Relaxed surfaces of Ba4Hf3O9F2 (P4/nmm)

Miller indices refer to the conventional cell with roughly a = 4.2 Å, c = 31.9 Å. A slab's termination, or an adsorbate's site, needn't be the most stable one. Unless it was free, the lattice is the bulk crystal's, which may come from another functional.

A (001) slab (8 Ba, 4 F, 6 Hf and 18 O atoms), relaxed in r2SCAN+rVV10:
36
Lattice="4.1582 0 0 0 4.1582 0 0 0 44.626" pbc="T T F"
O 3.119 3.119 7.92
Ba 1.04 1.04 8.045
O 3.119 1.04 9.985
O 1.04 3.119 9.985
Hf 3.119 3.119 9.954
Ba 1.04 1.04 12.116
O 3.119 3.119 12.085
O 3.119 1.04 14.169
O 1.04 3.119 14.169
Hf 3.119 3.119 14.157
Ba 1.04 1.04 16.294
O 3.119 3.119 16.253
O 3.119 1.04 18.344
O 1.04 3.119 18.344
Hf 3.119 3.119 18.294
F 3.119 3.119 20.37
Ba 1.04 1.04 20.757
F 3.119 1.04 22.313
F 1.04 3.119 22.313
Ba 3.119 3.119 23.869
F 1.04 1.04 24.256
Hf 1.04 1.04 26.332
O 3.119 1.04 26.282
O 1.04 3.119 26.282
Ba 3.119 3.119 28.332
O 1.04 1.04 28.373
Hf 1.04 1.04 30.469
O 3.119 1.04 30.457
O 1.04 3.119 30.457
O 1.04 1.04 32.541
Ba 3.119 3.119 32.51
O 3.119 1.04 34.641
O 1.04 3.119 34.641
Hf 1.04 1.04 34.672
Ba 3.119 3.119 36.581
O 1.04 1.04 36.705

A (001) slab (16 Ba, 8 F, 12 Hf and 36 O atoms), relaxed in r2SCAN+rVV10 with the first 38 atoms held:
72
Lattice="4.1582 0 0 0 4.1582 0 0 0 75.9536" pbc="T T F"
F 3.119 1.04 22.313
F 1.04 3.119 22.313
Ba 3.119 3.119 23.871
F 1.04 1.04 24.26
Hf 1.04 1.04 26.332
O 3.119 1.04 26.281
O 1.04 3.119 26.281
Ba 3.119 3.119 28.334
O 1.04 1.04 28.375
Hf 1.04 1.04 30.467
O 3.119 1.04 30.457
O 1.04 3.119 30.457
O 1.04 1.04 32.543
Ba 3.119 3.119 32.519
O 3.119 1.04 34.623
O 1.04 3.119 34.623
Hf 1.04 1.04 34.651
Ba 3.119 3.119 36.587
O 1.04 1.04 36.726
O 3.119 3.119 39.228
Ba 1.04 1.04 39.367
O 3.119 1.04 41.33
O 1.04 3.119 41.33
Hf 3.119 3.119 41.303
Ba 1.04 1.04 43.434
O 3.119 3.119 43.411
O 3.119 1.04 45.497
O 1.04 3.119 45.497
Hf 3.119 3.119 45.486
Ba 1.04 1.04 47.619
O 3.119 3.119 47.579
Hf 3.119 3.119 49.621
O 3.119 1.04 49.672
O 1.04 3.119 49.672
F 3.119 3.119 51.693
Ba 1.04 1.04 52.083
F 3.119 1.04 53.641
F 1.04 3.119 53.641
O 3.119 3.119 7.92
Ba 1.04 1.04 8.045
O 3.119 1.04 9.985
O 1.04 3.119 9.985
Hf 3.119 3.119 9.954
Ba 1.04 1.04 12.116
O 3.119 3.119 12.085
O 3.119 1.04 14.169
O 1.04 3.119 14.169
Hf 3.119 3.119 14.157
Ba 1.04 1.04 16.294
O 3.119 3.119 16.253
O 3.119 1.04 18.344
O 1.04 3.119 18.344
Hf 3.119 3.119 18.294
F 3.119 3.119 20.37
Ba 1.04 1.04 20.757
Ba 3.119 3.119 55.197
F 1.04 1.04 55.584
O 3.119 1.04 57.609
O 1.04 3.119 57.609
Hf 1.04 1.04 57.659
O 1.04 1.04 59.701
Ba 3.119 3.119 59.66
Hf 1.04 1.04 61.796
O 3.119 1.04 61.785
O 1.04 3.119 61.785
Ba 3.119 3.119 63.838
O 1.04 1.04 63.869
Hf 1.04 1.04 65.999
O 3.119 1.04 65.968
O 1.04 3.119 65.968
Ba 3.119 3.119 67.908
O 1.04 1.04 68.033
